Relaxed structures from a DFT study of AlCl3 adsorbed on hydroxylated β-Ga2O3(010), with 5.8 terminal OH and 5.8 bridging OH per nm²

They can include metastable forms and reference structures, such as a clean host or a free molecule. Learned potentials proposed many of the starting structures, and made any amorphous part.

A slab (Ga48H32O88), relaxed in r2SCAN+rVV10 with the first 64 atoms held:
168
Lattice="11.595 0 0 -2.9132 11.8541 0 0 0 29" pbc="T T F"
H 0.086 2.013 5
H 5.877 2.017 5.003
H 3.481 5.823 5.08
H 9.279 5.826 5.08
H 0.776 6.104 5.14
H 6.575 6.106 5.142
H 3.143 9.469 5.338
H 8.938 9.467 5.337
O 2.661 6.245 5.365
O 8.458 6.245 5.366
O -0.102 5.953 5.536
O 5.697 5.956 5.538
O 2.764 10.25 5.752
O 8.56 10.249 5.751
O -0.211 1.915 5.909
O 5.583 1.913 5.912
H -0.789 7.461 6.334
H 5.008 7.463 6.335
H 4.661 0.448 6.402
H 10.461 0.448 6.402
H -1.98 11.414 6.382
H 3.818 11.414 6.382
H 4.384 3.201 6.571
H 10.173 3.206 6.567
Ga 0.117 4.928 7.009
Ga 5.914 4.929 7.009
Ga 2.827 6.977 6.999
Ga 8.624 6.977 7
O 1.466 0.061 7.066
O 7.263 0.061 7.067
O -1.32 7.886 7.054
O 4.476 7.888 7.054
O 1.3 11.826 7.138
O 7.098 11.827 7.137
O 1.547 3.789 7.156
O 7.344 3.789 7.156
O 4.306 3.982 7.152
O 10.102 3.982 7.155
O 1.374 8.075 7.207
O 7.172 8.075 7.207
Ga 1.709 9.922 7.244
Ga 7.506 9.922 7.244
Ga 1.116 1.959 7.26
Ga 6.912 1.959 7.261
Ga 2.921 4.041 8.534
Ga 8.717 4.042 8.535
Ga 4.236 1.048 8.644
Ga 10.034 1.049 8.644
O 2.686 2.036 8.598
O 8.483 2.036 8.598
O 0.06 5.902 8.586
O 5.857 5.903 8.587
O 2.857 5.961 8.554
O 8.654 5.961 8.554
Ga -0.029 7.827 8.558
Ga 5.768 7.827 8.558
O 0.17 9.835 8.603
O 5.967 9.835 8.604
Ga -1.381 10.825 8.586
Ga 4.416 10.825 8.587
O 2.834 9.941 8.747
O 8.632 9.941 8.747
O 0.025 1.931 8.768
O 5.823 1.93 8.769
O 4.15 3.978 10.047
O 9.947 3.978 10.047
O -1.293 7.88 10.04
O 4.504 7.881 10.04
O 1.542 3.846 10.133
O 7.34 3.847 10.133
Ga -0.035 4.837 10.068
Ga 5.763 4.837 10.068
Ga 2.897 7.003 10.073
Ga 8.694 7.003 10.073
O 1.329 8.015 10.139
O 7.127 8.015 10.139
O 4.275 0.049 10.189
O 10.073 0.049 10.189
Ga 1.331 1.867 10.219
Ga 7.129 1.867 10.219
Ga 1.548 9.993 10.211
Ga 7.346 9.993 10.211
O -1.401 11.812 10.158
O 4.397 11.812 10.159
Ga 2.985 4.044 11.562
Ga 8.782 4.044 11.562
O 0.049 5.9 11.568
O 5.847 5.9 11.569
O 2.815 5.962 11.592
O 8.612 5.962 11.592
Ga -0.128 7.816 11.565
Ga 5.67 7.816 11.565
O 0.089 9.801 11.649
O 5.886 9.801 11.65
Ga 4.357 1.064 11.735
Ga 10.155 1.064 11.734
O 0.177 1.918 11.742
O 5.975 1.919 11.743
O 2.78 2.058 11.659
O 8.577 2.058 11.659
O 2.704 9.943 11.744
O 8.502 9.943 11.744
Ga -1.48 10.814 11.717
Ga 4.317 10.814 11.717
O 4.292 4.01 13
O 10.09 4.01 13
O -1.416 7.845 13.02
O 4.382 7.845 13.02
Ga 0.086 4.888 13.086
Ga 5.883 4.888 13.087
Ga 2.797 6.958 13.138
Ga 8.594 6.958 13.138
O 1.645 3.912 13.167
O 7.443 3.912 13.167
O 1.24 7.942 13.159
O 7.037 7.942 13.16
Ga 1.437 9.958 13.225
Ga 7.234 9.959 13.226
O 4.263 0.034 13.26
O 10.06 0.034 13.26
Ga 1.422 1.893 13.256
Ga 7.22 1.893 13.256
O -1.441 11.823 13.271
O 4.357 11.824 13.272
Ga 3.213 3.99 14.516
Ga 9.011 3.991 14.516
Ga -0.299 7.848 14.529
Ga 5.498 7.848 14.529
O 0.018 2.01 14.612
O 5.816 2.01 14.612
O 2.788 2.157 14.635
O 8.585 2.158 14.635
O 0.106 5.947 14.609
O 5.903 5.947 14.609
O 0.043 9.696 14.589
O 5.84 9.697 14.589
O 2.856 5.888 14.677
O 8.654 5.889 14.678
O 2.745 9.864 14.718
O 8.543 9.864 14.718
Ga 4.235 1.036 14.819
Ga 10.033 1.036 14.819
Ga -1.409 10.799 14.821
Ga 4.388 10.8 14.821
H -0.01 2.761 15.23
H 5.787 2.761 15.23
H -0.352 5.463 15.336
H 5.445 5.464 15.337
H 3.386 6.393 15.36
H 9.184 6.394 15.361
H 2.196 10.208 15.453
H 7.994 10.208 15.453
O 4.521 4.048 15.881
O 10.32 4.048 15.88
O -1.343 7.516 16.028
O 4.454 7.517 16.027
O 4.335 0.025 16.313
O 10.132 0.024 16.313
H 4.083 8.297 16.45
O -1.521 11.555 16.445
O 4.276 11.555 16.446
H -1.713 8.296 16.451
H 5.224 0.12 16.699
H 11.02 0.121 16.698
H 4.208 4.051 16.788
H 10.006 4.054 16.788
H -0.637 11.719 16.802
H 5.161 11.718 16.802
